Relaxed surfaces of RuIr2Zn9 (P63/mmc)

Miller indices refer to the conventional cell with roughly a = 5.4 Å, c = 13.0 Å. A slab's termination, or an adsorbate's site, needn't be the most stable one. Unless it was free, the lattice is the bulk crystal's, which may come from another functional.

A (0001) slab with H added as an adsorbate (HIr4Ru2Zn18), relaxed in r2SCAN with the first 16 atoms held:
25
Lattice="5.3548 0 0 -2.6774 4.6374 0 0 0 25.4038" pbc="T T F"
Zn 1.32 0.762 5.871
Zn 4.035 0.762 5.871
Zn 2.677 3.113 5.871
Ir 0 3.092 6.192
Ru 2.677 1.546 8.016
Zn 0 1.548 8.228
Zn -1.337 3.863 8.228
Zn 1.337 3.863 8.228
Zn 1.378 0.795 10.328
Zn 3.977 0.795 10.328
Zn 2.677 3.046 10.328
Ir 0 3.092 10.402
Ir 2.677 1.546 12.502
Zn 0 1.591 12.576
Zn -1.3 3.842 12.576
Zn 1.3 3.842 12.576
Zn 1.341 0.774 14.661
Zn 4.014 0.774 14.661
Zn 2.677 3.089 14.661
Ru 0 3.092 14.919
Ir 2.677 1.546 16.802
Zn 0 1.522 17.004
Zn -1.36 3.877 17.004
Zn 1.36 3.877 17.004
H 2.677 1.546 18.395
